Relaxed structures from a DFT study of the aqueous equilibrium CH4N5⁺ ⇌ CH3N5 + H⁺; ligand, in any protonation state: 5-aminotetrazolate

They can include metastable forms and fragments. Learned potentials proposed many of the starting structures.

A dissolved species (1 C, 4 H and 5 N atoms, charge +1, singlet), relaxed in B3LYP-D4 in a continuum of water:
10
pbc="F F F"
N 1.519 0.092 0.183
C 0.215 0.014 0.026
N -0.485 -0.798 -0.794
N -1.812 -0.571 -0.659
N -1.971 0.34 0.203
N -0.751 0.723 0.644
H 2.141 -0.509 -0.354
H 1.919 0.756 0.844
H -0.129 -1.502 -1.445
H -0.646 1.455 1.352

A dissolved species with 12 outer waters (1 C, 28 H, 5 N and 12 O atoms, charge +1, singlet), relaxed in B3LYP-D4 in a continuum of water:
46
pbc="F F F"
N 1.598 -0.918 0.89
C 0.562 -0.592 0.144
N 0.275 -0.998 -1.115
N -0.879 -0.434 -1.521
N -1.317 0.295 -0.578
N -0.463 0.229 0.463
H 2.308 -1.564 0.514
H 1.677 -0.52 1.841
H 0.829 -1.654 -1.748
H -0.644 0.769 1.377
O -0.963 4.197 2.315
H -0.128 4.548 1.97
H -1.621 4.327 1.584
O 1.516 0.301 3.481
H 2.201 0.969 3.637
H 0.689 0.813 3.317
O 0.559 -4.73 -3.917
H 0.51 -5.527 -3.366
H -0.363 -4.546 -4.159
O -5.029 1.224 1.911
H -5.565 0.44 1.714
H -4.562 1.434 1.067
O -3.643 1.932 -0.368
H -4.16 1.889 -1.188
H -2.863 1.349 -0.514
O -0.838 1.522 2.734
H -1.688 1.269 3.182
H -0.87 2.507 2.6
O -3.189 0.835 3.891
H -3.876 0.924 3.182
H -3.207 -0.1 4.146
O 3.549 -1.258 -4.125
H 3.259 -0.364 -4.361
H 4.203 -1.134 -3.393
O -2.87 4.474 0.377
H -3.139 3.579 0.058
H -2.553 4.939 -0.412
O 5.253 -1.193 -1.962
H 5.381 -0.33 -1.539
H 4.68 -1.703 -1.341
O 3.44 -2.662 -0.472
H 3.699 -3.528 -0.121
H 2.831 -2.844 -1.23
O 1.752 -2.631 -2.613
H 2.334 -2.154 -3.259
H 1.323 -3.383 -3.091

A dissolved species with 12 outer waters (1 C, 28 H, 5 N and 12 O atoms, charge +1, singlet), relaxed in B3LYP-D4 in a continuum of water:
46
pbc="F F F"
N 0.685 0.277 1.577
C -0.365 -0.004 0.825
N -0.406 -0.204 -0.507
N -1.678 -0.465 -0.874
N -2.42 -0.436 0.157
N -1.647 -0.155 1.224
H 1.602 0.361 1.148
H 0.571 0.403 2.596
H 0.391 -0.186 -1.233
H -2.059 -0.074 2.208
O 0.073 -2.001 5.577
H 0.699 -2.575 5.11
H 0.18 -1.111 5.163
O 2.483 2.009 -3.7
H 2.055 1.329 -3.119
H 2.259 2.868 -3.312
O 1.134 1.18 -5.992
H 1.605 1.595 -5.231
H 0.433 1.807 -6.226
O -2.584 -2.36 4.948
H -1.62 -2.345 5.173
H -2.691 -3.104 4.337
O 5.036 0.993 -3.279
H 5.566 1.595 -2.735
H 4.189 1.473 -3.444
O -4.781 1.598 4.182
H -4.556 2.521 4.38
H -5.363 1.651 3.407
O 1.465 -0.143 -2.358
H 2.325 -0.598 -2.159
H 1.086 -0.581 -3.171
O 3.96 -1.165 -1.948
H 4.248 -1.176 -1.023
H 4.443 -0.406 -2.362
O 0.047 0.485 4.349
H -0.933 0.498 4.215
H 0.258 1.278 4.865
O 0.33 -1.104 -4.602
H 0.506 -0.315 -5.166
H -0.623 -1.054 -4.355
O -2.564 0.058 3.708
H -2.695 -0.822 4.147
H -3.367 0.608 3.882
O -2.288 -1.05 -3.657
H -2.156 -0.823 -2.712
H -2.83 -0.329 -4.013

A dissolved species with 12 outer waters (1 C, 28 H, 5 N and 12 O atoms, charge +1, singlet), relaxed in B3LYP-D4 in a continuum of water:
46
pbc="F F F"
N 2.317 0.804 0.608
C 1.186 0.326 1.087
N 0.303 -0.497 0.481
N -0.723 -0.744 1.323
N -0.526 -0.119 2.41
N 0.639 0.55 2.304
H 2.612 0.526 -0.338
H 2.908 1.413 1.194
H 0.338 -0.937 -0.497
H 1.023 1.16 3.086
O 1.82 2.107 4.148
H 2.596 2.359 3.585
H 1.356 2.937 4.338
O -3.26 0.262 -1.682
H -3.132 0.997 -1.062
H -3.039 -0.552 -1.157
O 2.688 -0.103 -2.096
H 2.029 -0.831 -2.148
H 3.44 -0.37 -2.645
O -2.785 -2.018 -0.248
H -2.238 -1.684 0.491
H -3.693 -2.187 0.106
O -5.427 -2.333 0.38
H -5.725 -1.624 -0.243
H -5.7 -2.029 1.259
O -1.03 0.228 -3.38
H -0.422 0.964 -3.137
H -1.827 0.335 -2.812
O -5.975 -0.411 -1.522
H -6.501 0.353 -1.239
H -5.059 -0.065 -1.638
O 0.991 2.028 -2.69
H 0.847 2.474 -1.842
H 1.664 1.336 -2.497
O 3.854 2.479 2.37
H 4.721 2.097 2.66
H 4.053 3.376 2.06
O 0.386 -1.585 -1.948
H -0.17 -0.992 -2.523
H -0.098 -2.447 -1.899
O -1.24 -3.765 -1.671
H -0.92 -4.481 -1.101
H -1.866 -3.243 -1.11
O 6.165 1.311 3.235
H 6.521 0.671 2.598
H 6.9 1.922 3.403
